Relaxed point defects in InNaCdI2Br2 (Pnma)

Each is one defect in a periodic cell, named by the atoms that it adds and removes. Nearby atoms may have rearranged, and its site needn't be the most stable one. Unless it was free, the lattice is the bulk crystal's, which may come from another functional.

In in place of one Br atom (Br23Cd12I24In13Na12, charge -1, atomic moments summing to 0.3 μB), relaxed in r2SCAN:
84
Lattice="0 -13.0068 0 -14.0981 0 0 0 0 -15.5162" pbc="T T T"
Br -5.406 -11.925 -15.083
Br -5.42 -7.588 -15.084
Br -5.412 -3.258 -15.088
I -1.367 -11.93 -14.396
I -1.387 -7.594 -14.409
I -1.348 -3.26 -14.392
Na -8.13 -11.925 -13.94
Na -8.147 -7.59 -13.918
Na -8.141 -3.253 -13.93
Cd -13.356 -5.424 -13.799
Cd -13.406 -9.747 -13.735
Cd -13.372 -1.067 -13.73
In -4.243 -9.736 -13.175
I -11.426 -7.548 -13.189
I -11.395 -3.255 -13.239
In -4.244 -1.089 -13.172
I -11.382 -11.893 -13.148
In -4.229 -5.412 -13.146
Br -7.23 -5.428 -12.152
Br -7.254 -1.086 -12.157
Br -7.259 -9.768 -12.15
Br -0.129 -9.798 -11.063
Br -0.268 -5.414 -11.141
Br -0.143 -1.054 -11.068
In -11.163 -9.76 -10.339
In -11.22 -1.094 -10.222
I -4.439 -11.926 -10.128
I -4.324 -7.587 -10.118
In -11.382 -5.424 -10.128
I -4.317 -3.259 -10.117
Na -1.3 -11.924 -9.467
Cd -6.358 -9.706 -9.547
Cd -6.326 -5.424 -9.538
Cd -6.364 -1.155 -9.539
Na -0.963 -7.584 -9.315
Na -0.97 -3.256 -9.31
I -8.398 -7.607 -8.864
I -8.405 -3.284 -8.858
I -8.453 -11.954 -8.804
In -11.815 -11.886 -8.264
Br -12.409 -7.512 -8.141
Br -12.423 -3.347 -8.13
Br -1.568 -9.828 -7.415
Br -1.707 -5.421 -7.36
Br -1.574 -1.012 -7.415
I -5.698 -9.778 -6.597
I -5.712 -5.418 -6.562
I -5.691 -1.069 -6.574
Na -13.014 -9.638 -6.176
Na -13.074 -5.423 -6.234
Na -13.002 -1.186 -6.197
Cd -7.717 -11.924 -5.879
Cd -7.769 -7.581 -5.915
Cd -7.756 -3.252 -5.91
In -2.728 -11.921 -5.425
In -2.807 -7.607 -5.437
In -2.802 -3.226 -5.435
I -9.754 -9.764 -5.319
I -9.767 -5.409 -5.328
I -9.744 -1.091 -5.308
Br -13.878 -11.928 -4.451
Br -13.973 -7.562 -4.441
Br -13.972 -3.268 -4.443
Br -6.816 -11.917 -3.279
Br -6.838 -7.586 -3.298
Br -6.834 -3.257 -3.293
I -2.756 -9.761 -2.401
I -2.789 -5.427 -2.439
I -2.764 -1.093 -2.392
In -9.857 -11.926 -2.298
In -9.845 -7.597 -2.314
In -9.846 -3.257 -2.315
Cd -0.723 -11.922 -1.832
Cd -0.77 -7.592 -1.812
Cd -0.78 -3.25 -1.812
Na -5.999 -9.752 -1.504
Na -6.036 -5.422 -1.509
Na -6.001 -1.086 -1.511
I -12.815 -5.407 -1.292
I -12.784 -9.73 -1.215
I -12.79 -1.096 -1.22
Br -8.708 -9.75 -0.37
Br -8.734 -5.426 -0.355
Br -8.708 -1.08 -0.375

In in place of one Br atom (Br23Cd12I24In13Na12, charge -3, atomic moments summing to 0.4 μB), relaxed in r2SCAN:
84
Lattice="0 -13.0068 0 -14.0981 0 0 0 0 -15.5162" pbc="T T T"
Br -5.426 -3.313 -15.224
Br -5.324 -11.921 -15.118
Br -5.5 -7.438 -15.142
I -1.283 -11.878 -14.468
I -1.352 -7.537 -14.426
I -1.32 -3.227 -14.442
Na -8.089 -3.261 -14.013
Na -7.98 -11.925 -13.91
Cd -13.339 -9.703 -13.788
Na -8.082 -7.642 -13.786
Cd -13.333 -5.369 -13.814
Cd -13.304 -1.027 -13.778
I -11.392 -7.49 -13.25
I -11.344 -3.215 -13.324
I -11.352 -11.856 -13.169
In -4.306 -1.146 -13.163
In -4.191 -9.535 -13.118
In -4.282 -5.378 -13.098
Br -7.231 -1.171 -12.298
Br -7.242 -5.389 -12.128
Br -7.094 -9.955 -11.918
Br -0.047 -9.635 -11.164
Br -0.212 -5.362 -11.182
Br -0.144 -1.141 -11.178
I -3.335 -11.73 -10.921
In -11.18 -9.71 -10.283
I -4.22 -7.503 -10.196
In -11.259 -5.421 -10.081
In -11.331 -1.064 -10.081
I -4.314 -3.271 -10.039
Cd -6.062 -11.441 -9.749
Cd -6.286 -5.559 -9.492
Na -0.767 -11.898 -9.375
Na -1.057 -7.523 -9.394
Cd -6.261 -1.085 -9.394
Na -1.037 -3.256 -9.346
I -8.449 -7.478 -8.844
I -8.334 -3.208 -8.796
I -9.038 -11.879 -8.429
In -11.967 -11.793 -8.192
Br -12.477 -7.464 -8.172
Br -12.48 -3.341 -8.107
Br -1.58 -9.772 -7.445
Br -1.716 -5.418 -7.363
Br -1.632 -0.993 -7.435
I -5.744 -9.899 -6.814
I -5.714 -5.43 -6.498
Na -13.028 -9.591 -6.162
Na -13.074 -5.418 -6.223
Na -13.018 -1.129 -6.195
I -5.716 -1.137 -6.202
Cd -7.791 -7.678 -6.01
Cd -7.851 -3.247 -5.859
Cd -7.732 -11.929 -5.827
In -2.812 -11.87 -5.512
In -2.921 -7.633 -5.545
In -2.85 -3.23 -5.496
I -9.84 -9.693 -5.152
I -9.81 -5.42 -5.246
I -9.853 -1.117 -5.077
Br -13.889 -11.882 -4.455
Br -14.035 -7.535 -4.457
Br -13.975 -3.24 -4.456
Br -6.832 -7.623 -3.346
Br -6.916 -11.822 -3.191
Br -6.947 -3.301 -3.211
I -2.819 -5.399 -2.471
I -2.793 -9.717 -2.417
I -2.783 -1.084 -2.441
In -9.901 -11.883 -2.25
In -9.816 -7.589 -2.291
In -9.917 -3.277 -2.269
Cd -0.744 -11.889 -1.878
Cd -0.807 -3.235 -1.852
Cd -0.816 -7.549 -1.836
Na -6.123 -5.432 -1.536
Na -6.032 -1.066 -1.504
Na -6.02 -9.692 -1.416
I -12.829 -5.389 -1.329
I -12.778 -9.649 -1.233
I -12.791 -1.072 -1.248
Br -8.743 -1.036 -0.406
Br -8.779 -5.464 -0.295
Br -8.706 -9.727 -0.249

In in place of one I atom (Br24Cd12I23In13Na12, charge +2), relaxed in r2SCAN:
84
Lattice="0 -13.0068 0 -14.0981 0 0 0 0 -15.5162" pbc="T T T"
Br -5.294 -11.915 -15.138
Br -5.418 -7.615 -15.076
Br -5.403 -3.219 -15.087
I -1.254 -11.937 -14.27
I -1.335 -7.61 -14.308
I -1.337 -3.267 -14.314
Na -7.987 -11.916 -14.167
Na -8.141 -7.578 -13.941
Na -8.117 -3.25 -13.949
Cd -13.356 -9.728 -13.707
Cd -13.391 -5.439 -13.677
Cd -13.358 -1.149 -13.708
In -4.171 -9.752 -13.267
In -4.219 -5.42 -13.25
In -4.148 -1.076 -13.278
I -11.242 -11.943 -13.16
I -11.375 -7.604 -13.075
I -11.372 -3.272 -13.085
Br -7.202 -5.411 -12.162
Br -7.4 -9.866 -12.054
Br -7.379 -0.971 -12.077
Br -0.136 -9.773 -11.07
Br -0.17 -5.435 -11.058
Br -0.158 -1.114 -11.068
In -9.273 -11.966 -10.493
I -4.203 -7.493 -10.195
I -4.206 -3.327 -10.203
I -4.472 -11.915 -10.113
In -11.304 -5.432 -10.119
In -11.456 -9.607 -10.029
In -11.486 -1.268 -10.028
Cd -6.119 -9.513 -9.614
Cd -6.34 -5.405 -9.568
Cd -6.107 -1.298 -9.619
Na -1.006 -11.945 -9.265
Na -1.03 -7.593 -9.254
Na -1.044 -3.293 -9.236
I -8.367 -7.605 -8.96
I -8.361 -3.185 -8.971
Br -12.362 -11.948 -8.178
Br -12.413 -7.62 -8.128
Br -12.424 -3.25 -8.121
Br -1.662 -9.793 -7.363
Br -1.667 -1.082 -7.352
Br -1.634 -5.445 -7.291
I -5.863 -9.843 -6.701
I -5.73 -5.397 -6.665
I -5.869 -0.959 -6.701
Na -13.074 -9.805 -6.173
Na -13.076 -1.077 -6.159
Na -13.054 -5.439 -6.104
Cd -7.808 -7.555 -5.979
Cd -7.801 -3.243 -5.979
Cd -7.796 -11.904 -5.65
I -9.779 -9.778 -5.469
I -9.785 -5.403 -5.453
I -9.772 -1.034 -5.47
In -2.753 -11.938 -5.37
In -2.757 -7.629 -5.373
In -2.756 -3.26 -5.363
Br -13.896 -11.939 -4.372
Br -13.901 -7.632 -4.375
Br -13.901 -3.253 -4.369
Br -6.859 -7.579 -3.4
Br -6.855 -3.235 -3.396
Br -6.791 -11.909 -3.197
I -2.692 -9.774 -2.288
In -9.822 -7.552 -2.349
I -2.721 -5.436 -2.338
In -9.821 -3.263 -2.346
I -2.691 -1.092 -2.295
In -9.894 -11.912 -2.241
Cd -0.713 -11.94 -1.76
Cd -0.732 -7.597 -1.768
Cd -0.735 -3.277 -1.766
Na -6.002 -5.415 -1.575
Na -5.96 -1.137 -1.553
Na -5.973 -9.683 -1.55
I -12.757 -9.78 -1.099
I -12.786 -5.441 -1.101
I -12.756 -1.104 -1.106
Br -8.705 -9.719 -0.391
Br -8.7 -5.413 -0.405
Br -8.694 -1.104 -0.396

In in place of one I atom (Br24Cd12I23In13Na12, charge +4), loosely relaxed in r2SCAN:
84
Lattice="0 -13.0068 0 -14.0981 0 0 0 0 -15.5162" pbc="T T T"
Br -5.183 -11.924 -15.197
Br -5.436 -7.655 -15.014
Br -5.429 -3.182 -15.02
Na -7.815 -11.913 -14.289
I -1.184 -11.936 -14.283
I -1.34 -7.608 -14.208
I -1.328 -3.282 -14.199
Na -8.184 -7.584 -13.959
Na -8.18 -3.234 -13.957
Cd -13.352 -9.632 -13.823
Cd -13.364 -1.234 -13.813
I -11.217 -11.922 -13.672
Cd -13.361 -5.453 -13.585
In -4.028 -9.759 -13.355
In -4.005 -1.086 -13.366
In -4.307 -5.418 -13.236
I -11.334 -7.666 -12.891
I -11.325 -3.152 -12.827
Br -7.309 -5.41 -12.138
Br -7.877 -10.102 -11.851
Br -7.861 -0.72 -11.865
In -9.856 -11.926 -11.135
Br -14.084 -9.926 -11.061
Br -0.005 -0.938 -11.054
Br -0.042 -5.435 -10.984
I -4.272 -7.558 -10.289
I -4.266 -3.272 -10.288
I -4.623 -11.91 -10.229
In -11.07 -5.444 -10.232
In -11.577 -0.99 -9.984
In -11.606 -9.961 -9.903
Cd -6.333 -5.408 -9.597
Cd -6.169 -9.538 -9.533
Cd -6.156 -1.281 -9.533
Na -1.043 -7.632 -9.269
Na -1.042 -3.242 -9.271
Na -1.271 -11.931 -9.15
I -8.361 -7.666 -8.952
I -8.366 -3.137 -8.962
Br -12.256 -7.964 -8.326
Br -12.26 -2.921 -8.331
Br -12.519 -11.942 -8.084
Br -1.657 -9.735 -7.312
Br -1.345 -5.437 -7.346
Br -1.654 -1.133 -7.311
I -5.814 -9.85 -6.662
I -5.709 -5.403 -6.74
I -5.813 -0.962 -6.661
Na -13.085 -9.778 -6.028
Cd -7.761 -7.571 -5.973
Cd -7.759 -3.23 -5.976
Na -13.083 -1.108 -6.029
Na -12.929 -5.447 -5.933
Cd -7.766 -11.905 -5.63
I -9.753 -9.785 -5.468
I -9.757 -5.403 -5.542
I -9.75 -1.025 -5.476
In -2.713 -7.525 -5.379
In -2.706 -3.347 -5.375
In -2.795 -11.938 -5.293
Br -13.907 -11.946 -4.35
Br -13.861 -7.589 -4.341
Br -13.854 -3.297 -4.336
Br -6.83 -7.542 -3.405
Br -6.825 -3.277 -3.409
Br -6.767 -11.913 -3.181
In -9.793 -7.533 -2.379
In -9.789 -3.284 -2.383
In -9.842 -11.917 -2.28
I -2.693 -9.745 -2.298
I -2.687 -1.133 -2.289
I -2.689 -5.437 -2.212
Cd -0.758 -11.942 -1.776
Cd -0.726 -7.582 -1.738
Cd -0.72 -3.295 -1.732
Na -5.957 -9.654 -1.569
Na -5.949 -1.175 -1.577
Na -6.03 -5.417 -1.529
I -12.758 -9.724 -1.166
I -12.752 -1.153 -1.147
I -12.747 -5.43 -0.934
Br -8.675 -9.694 -0.421
Br -8.709 -5.407 -0.368
Br -8.666 -1.125 -0.425

In in place of one I atom (Br24Cd12I23In13Na12, charge -2), relaxed in r2SCAN:
84
Lattice="0 -13.0068 0 -14.0981 0 0 0 0 -15.5162" pbc="T T T"
Br -5.336 -11.925 -15.234
Br -5.392 -7.527 -15.22
Br -5.391 -3.322 -15.218
I -1.32 -11.926 -14.341
I -1.32 -7.601 -14.335
I -1.328 -3.249 -14.327
Na -8.061 -11.924 -14.139
Na -8.083 -7.568 -14.065
Na -8.079 -3.282 -14.063
Cd -13.348 -9.752 -13.73
Cd -13.37 -5.423 -13.682
Cd -13.344 -1.096 -13.727
I -11.358 -11.923 -13.179
In -4.236 -9.783 -13.175
In -4.335 -5.425 -13.218
In -4.235 -1.06 -13.179
I -11.357 -7.596 -13.135
I -11.352 -3.253 -13.123
Br -7.249 -9.735 -12.441
Br -7.247 -1.11 -12.444
Br -7.296 -5.426 -12.169
Br -0.073 -9.736 -11.082
Br -0.201 -5.423 -11.107
Br -0.068 -1.102 -11.078
I -3.843 -11.925 -10.679
I -4.371 -7.574 -10.164
I -4.379 -3.277 -10.166
In -11.266 -9.736 -10.074
In -11.226 -5.42 -10.06
In -11.258 -1.101 -10.07
Cd -6.383 -9.742 -9.756
Cd -6.383 -1.106 -9.76
Cd -6.367 -5.425 -9.53
Na -1.019 -11.922 -9.308
Na -1.093 -7.593 -9.322
Na -1.093 -3.248 -9.322
I -8.454 -7.492 -8.822
I -8.456 -3.355 -8.822
In -7.307 -11.931 -8.465
Br -12.449 -7.611 -8.191
Br -12.45 -3.232 -8.196
Br -12.352 -11.921 -8.128
Br -1.635 -5.42 -7.462
Br -1.631 -9.743 -7.346
Br -1.63 -1.099 -7.348
I -5.703 -5.424 -6.556
Na -13.049 -9.748 -6.171
I -5.497 -9.554 -6.212
Na -13.056 -5.421 -6.208
I -5.497 -1.297 -6.209
Na -13.046 -1.09 -6.172
Cd -8.124 -11.931 -5.883
Cd -7.722 -7.665 -5.923
Cd -7.722 -3.187 -5.922
In -2.917 -11.924 -5.464
In -2.872 -7.562 -5.451
I -9.755 -5.424 -5.367
In -2.86 -3.277 -5.447
I -9.945 -9.599 -5.2
I -9.945 -1.251 -5.194
Br -13.892 -11.925 -4.394
Br -13.8 -7.568 -4.364
Br -13.796 -3.273 -4.366
Br -7.044 -11.928 -3.302
Br -7.009 -7.524 -3.241
Br -7.009 -3.322 -3.238
In -9.942 -11.926 -2.37
I -2.733 -9.744 -2.395
In -9.964 -7.538 -2.398
In -9.965 -3.308 -2.395
I -2.735 -1.097 -2.387
I -2.73 -5.424 -2.304
Cd -0.77 -11.927 -1.815
Cd -0.755 -7.582 -1.821
Cd -0.75 -3.265 -1.818
Na -6.086 -9.743 -1.573
Na -6.089 -1.106 -1.565
Na -6.109 -5.423 -1.52
I -12.813 -9.753 -1.162
I -12.801 -1.092 -1.163
I -12.805 -5.427 -1.107
Br -8.807 -9.746 -0.466
Br -8.81 -1.099 -0.463
Br -8.812 -5.423 -0.34

In in place of one I atom (Br24Cd12I23In13Na12, charge -4), loosely relaxed in r2SCAN:
84
Lattice="0 -13.0068 0 -14.0981 0 0 0 0 -15.5162" pbc="T T T"
Br -5.305 -11.929 -15.25
Br -5.373 -7.54 -15.228
Br -5.373 -3.304 -15.228
I -1.3 -11.924 -14.356
I -1.321 -7.569 -14.365
I -1.31 -3.273 -14.368
Na -8.037 -11.926 -14.157
Na -8.071 -7.592 -14.091
Na -8.07 -3.252 -14.09
Cd -13.325 -5.424 -13.677
Cd -13.338 -9.753 -13.64
Cd -13.331 -1.091 -13.634
I -11.362 -7.584 -13.196
I -11.359 -3.263 -13.184
I -11.328 -11.925 -13.074
In -4.339 -9.744 -13.095
In -4.349 -5.423 -13.108
In -4.334 -1.101 -13.092
Br -7.26 -9.749 -12.473
Br -7.254 -1.099 -12.473
Br -7.297 -5.425 -12.194
Br -0.195 -9.72 -11.122
Br -0.227 -5.426 -11.138
Br -0.21 -1.123 -11.122
I -3.859 -11.923 -10.546
I -4.421 -7.62 -10.132
I -4.424 -3.229 -10.135
In -10.731 -9.971 -9.958
In -10.761 -0.885 -9.966
In -11.227 -5.432 -9.923
Cd -6.456 -10.172 -9.496
Cd -6.327 -5.426 -9.532
Cd -6.434 -0.688 -9.497
Na -0.981 -11.923 -9.383
Na -1.054 -7.596 -9.344
Na -1.046 -3.252 -9.344
In -8.514 -11.943 -9.024
I -8.448 -7.449 -8.792
I -8.452 -3.399 -8.797
Br -12.429 -11.93 -8.127
Br -12.475 -7.527 -8.087
Br -12.47 -3.322 -8.09
Br -1.688 -5.42 -7.452
Br -1.642 -9.745 -7.33
Br -1.64 -1.105 -7.334
I -5.71 -5.43 -6.511
Cd -7.834 -11.936 -6.352
I -5.511 -9.549 -6.317
I -5.512 -1.301 -6.313
Na -13.016 -9.722 -6.204
Na -13.08 -5.423 -6.184
Na -13.013 -1.129 -6.202
Cd -7.76 -7.663 -5.929
Cd -7.769 -3.19 -5.932
In -2.917 -11.928 -5.492
In -2.889 -7.576 -5.465
In -2.886 -3.275 -5.47
I -9.778 -5.431 -5.281
I -9.929 -9.568 -5.193
I -9.939 -1.283 -5.183
Br -13.907 -11.929 -4.394
Br -13.829 -7.583 -4.344
Br -13.829 -3.261 -4.34
Br -6.954 -11.93 -3.418
Br -6.974 -7.542 -3.253
Br -6.979 -3.307 -3.253
In -9.819 -11.926 -2.596
I -2.725 -9.759 -2.391
In -9.968 -7.57 -2.422
In -9.97 -3.28 -2.418
I -2.721 -1.085 -2.389
I -2.736 -5.419 -2.324
Cd -0.73 -11.927 -1.796
Cd -0.747 -7.587 -1.801
Cd -0.743 -3.256 -1.798
Na -6.079 -9.8 -1.611
Na -6.081 -1.056 -1.614
Na -6.114 -5.422 -1.514
I -12.785 -9.776 -1.118
I -12.805 -5.421 -1.125
I -12.784 -1.067 -1.117
Br -8.784 -9.766 -0.524
Br -8.786 -1.079 -0.522
Br -8.791 -5.423 -0.339

In in place of one I atom (Br24Cd12I23In13Na12, charge +3, atomic moments summing to 0.7 μB), relaxed in r2SCAN:
84
Lattice="0 -13.0068 0 -14.0981 0 0 0 0 -15.5162" pbc="T T T"
Br -5.2 -11.919 -15.19
Br -5.42 -7.643 -15.053
Br -5.416 -3.194 -15.056
Na -7.851 -11.919 -14.255
I -1.227 -11.937 -14.271
I -1.33 -7.61 -14.242
I -1.321 -3.26 -14.244
Na -8.158 -7.592 -13.95
Na -8.155 -3.23 -13.956
Cd -13.344 -9.683 -13.742
Cd -13.345 -1.185 -13.739
Cd -13.351 -5.437 -13.603
I -11.211 -11.945 -13.419
In -4.032 -9.749 -13.351
In -4.019 -1.089 -13.352
In -4.259 -5.423 -13.26
I -11.344 -7.634 -12.929
I -11.34 -3.228 -12.933
Br -7.255 -5.412 -12.177
Br -7.655 -10.003 -11.962
Br -7.644 -0.834 -11.97
Br -0.051 -9.851 -11.04
Br -0.122 -5.438 -11.01
Br -0.051 -1.019 -11.039
In -9.625 -11.932 -10.887
I -4.249 -7.529 -10.261
I -4.242 -3.304 -10.266
I -4.52 -11.92 -10.2
In -11.2 -5.437 -10.141
In -11.541 -9.764 -9.921
In -11.531 -1.122 -9.937
Cd -6.157 -9.54 -9.625
Cd -6.366 -5.414 -9.6
Cd -6.146 -1.291 -9.63
Na -1.064 -7.62 -9.261
Na -1.047 -3.253 -9.256
Na -1.179 -11.937 -9.189
I -8.399 -7.642 -8.975
I -8.393 -3.174 -8.98
Br -12.371 -7.787 -8.199
Br -12.361 -3.083 -8.198
Br -12.486 -11.938 -8.122
Br -1.685 -9.757 -7.311
Br -1.496 -5.437 -7.321
Br -1.678 -1.115 -7.311
I -5.863 -9.847 -6.718
I -5.715 -5.408 -6.726
I -5.871 -0.964 -6.723
Na -13.104 -9.789 -6.072
Na -12.966 -5.432 -6.055
Na -13.094 -1.083 -6.07
Cd -7.792 -7.571 -5.995
Cd -7.785 -3.24 -5.994
Cd -7.785 -11.909 -5.651
I -9.775 -9.789 -5.47
I -9.77 -5.408 -5.489
I -9.77 -1.034 -5.469
In -2.739 -7.556 -5.36
In -2.725 -3.315 -5.352
In -2.793 -11.94 -5.325
Br -13.875 -7.584 -4.352
Br -13.913 -11.941 -4.347
Br -13.863 -3.286 -4.346
Br -6.835 -7.564 -3.421
Br -6.829 -3.257 -3.416
Br -6.767 -11.911 -3.202
In -9.792 -7.548 -2.368
In -9.789 -3.277 -2.363
In -9.861 -11.916 -2.258
I -2.687 -9.754 -2.291
I -2.682 -1.115 -2.282
I -2.697 -5.433 -2.247
Cd -0.735 -11.937 -1.756
Cd -0.719 -7.586 -1.743
Cd -0.709 -3.284 -1.738
Na -5.948 -9.663 -1.575
Na -6.012 -5.42 -1.555
Na -5.942 -1.153 -1.576
I -12.76 -9.742 -1.124
I -12.752 -1.127 -1.122
I -12.741 -5.439 -0.993
Br -8.677 -9.715 -0.411
Br -8.694 -5.414 -0.39
Br -8.67 -1.11 -0.415

In in place of one I atom (Br24Cd12I23In13Na12, charge +1, atomic moments summing to 0.6 μB), relaxed in r2SCAN:
84
Lattice="0 -13.0068 0 -14.0981 0 0 0 0 -15.5162" pbc="T T T"
Br -5.36 -11.881 -15.12
Br -5.46 -3.239 -15.129
Br -5.431 -7.567 -15.04
I -1.325 -11.936 -14.311
I -1.33 -7.593 -14.299
I -1.324 -3.231 -14.315
Na -8.113 -11.933 -14.183
Na -8.213 -3.305 -14.056
Na -8.157 -7.595 -13.912
Cd -13.349 -9.759 -13.702
Cd -13.375 -5.426 -13.673
Cd -13.348 -1.1 -13.728
In -4.138 -9.766 -13.253
I -11.342 -11.949 -13.201
In -4.276 -5.342 -13.209
In -4.34 -1.071 -13.185
I -11.367 -7.598 -13.089
I -11.376 -3.264 -13.096
Br -7.48 -1.047 -12.35
Br -7.254 -5.401 -12.177
Br -7.353 -9.996 -11.953
Br -0.085 -9.792 -11.063
Br -0.171 -5.427 -11.066
Br -0.149 -1.073 -11.082
In -8.69 -12.364 -10.19
I -4.198 -11.816 -10.183
I -4.171 -7.36 -10.191
In -11.249 -9.84 -10.071
In -11.274 -5.462 -10.08
I -4.435 -3.084 -10.1
In -11.448 -1.164 -10.066
Cd -5.947 -9.509 -9.624
Cd -6.37 -5.293 -9.568
Cd -6.311 -0.883 -9.376
Na -1.028 -11.918 -9.263
Na -0.944 -7.609 -9.268
Na -1.086 -3.255 -9.302
I -8.284 -7.619 -8.966
I -8.445 -3.265 -8.873
Br -12.461 -3.223 -8.161
Br -12.389 -11.976 -8.145
Br -12.343 -7.645 -8.136
Br -1.651 -9.751 -7.348
Br -1.63 -5.431 -7.342
Br -1.68 -1.083 -7.342
I -5.796 -9.901 -6.717
I -5.719 -5.437 -6.633
I -5.763 -1.043 -6.453
Na -13.059 -9.766 -6.192
Na -13.032 -5.447 -6.199
Na -13.085 -1.087 -6.169
Cd -7.789 -7.589 -6.01
Cd -7.8 -3.296 -5.964
Cd -7.706 -11.974 -5.639
I -9.71 -9.847 -5.548
In -2.757 -11.922 -5.382
In -2.757 -7.588 -5.396
I -9.792 -5.457 -5.416
In -2.753 -3.273 -5.388
I -9.756 -1.046 -5.445
Br -13.898 -11.92 -4.385
Br -13.912 -7.592 -4.388
Br -13.898 -3.277 -4.389
Br -6.859 -7.618 -3.408
Br -6.905 -3.285 -3.357
Br -6.807 -11.862 -3.142
In -9.849 -7.593 -2.386
In -9.878 -3.292 -2.396
In -9.917 -11.893 -2.291
I -2.724 -9.75 -2.318
I -2.731 -5.427 -2.321
I -2.716 -1.092 -2.338
Cd -0.746 -11.924 -1.774
Cd -0.744 -7.588 -1.768
Cd -0.733 -3.266 -1.771
Na -6.031 -5.445 -1.561
Na -5.982 -1.132 -1.55
Na -5.981 -9.649 -1.484
I -12.778 -1.086 -1.155
I -12.789 -9.756 -1.132
I -12.788 -5.44 -1.11
Br -8.758 -1.107 -0.512
Br -8.73 -9.703 -0.366
Br -8.75 -5.474 -0.449

In in place of one I atom (Br24Cd12I23In13Na12, charge -1, atomic moments summing to 0.6 μB), relaxed in r2SCAN:
84
Lattice="0 -13.0068 0 -14.0981 0 0 0 0 -15.5162" pbc="T T T"
Br -5.374 -11.926 -15.256
Br -5.418 -7.562 -15.201
Br -5.417 -3.287 -15.206
I -1.321 -11.924 -14.354
I -1.331 -7.584 -14.335
I -1.329 -3.258 -14.333
Na -8.063 -11.923 -14.078
Na -8.079 -7.597 -13.962
Na -8.082 -3.258 -13.969
Cd -13.359 -9.745 -13.737
Cd -13.372 -5.422 -13.692
Cd -13.353 -1.097 -13.734
In -4.219 -9.758 -13.304
In -4.215 -1.093 -13.318
I -11.378 -11.924 -13.201
In -4.312 -5.422 -13.229
I -11.368 -7.591 -13.148
I -11.365 -3.256 -13.145
Br -7.209 -9.801 -12.3
Br -7.21 -1.06 -12.332
Br -7.258 -5.427 -12.135
Br -0.104 -9.738 -11.097
Br -0.164 -5.424 -11.096
Br -0.095 -1.099 -11.095
I -3.818 -11.927 -10.633
I -4.323 -7.586 -10.183
I -4.326 -3.259 -10.178
In -11.294 -9.726 -10.102
In -11.283 -1.113 -10.094
In -11.214 -5.425 -10.049
Cd -6.085 -9.922 -9.756
Cd -6.105 -0.935 -9.798
Cd -6.359 -5.425 -9.515
Na -0.946 -11.924 -9.301
Na -1.082 -7.589 -9.319
Na -1.078 -3.252 -9.326
I -8.349 -7.634 -8.872
I -8.355 -3.223 -8.872
In -7.329 -11.962 -8.22
Br -12.441 -7.601 -8.191
Br -12.441 -3.243 -8.197
Br -12.327 -11.923 -8.12
Br -1.647 -9.76 -7.377
Br -1.646 -5.419 -7.418
Br -1.644 -1.085 -7.377
I -5.697 -5.422 -6.599
I -5.569 -9.633 -6.373
I -5.577 -1.208 -6.362
Na -13.084 -9.749 -6.199
Na -13.054 -5.421 -6.203
Na -13.079 -1.092 -6.197
Cd -7.742 -7.645 -5.965
Cd -7.743 -3.194 -5.963
Cd -8.46 -11.915 -5.776
In -2.846 -7.586 -5.462
In -2.839 -3.258 -5.461
In -2.859 -11.929 -5.449
I -9.739 -5.419 -5.445
I -10.031 -9.531 -5.145
I -10.028 -1.305 -5.132
Br -13.914 -11.926 -4.401
Br -13.884 -7.574 -4.396
Br -13.883 -3.269 -4.396
Br -7.118 -11.918 -3.335
Br -6.974 -7.538 -3.3
Br -6.971 -3.311 -3.297
I -2.761 -9.749 -2.375
I -2.759 -1.092 -2.368
In -9.919 -7.505 -2.308
I -2.758 -5.421 -2.338
In -9.916 -3.341 -2.314
In -9.984 -11.925 -2.238
Cd -0.781 -11.925 -1.819
Cd -0.782 -7.579 -1.823
Cd -0.779 -3.266 -1.822
Na -6.124 -9.755 -1.615
Na -6.125 -1.087 -1.618
Na -6.083 -5.425 -1.543
I -12.826 -9.736 -1.173
I -12.824 -1.112 -1.17
I -12.829 -5.422 -1.133
Br -8.795 -9.728 -0.396
Br -8.796 -1.114 -0.404
Br -8.746 -5.425 -0.281
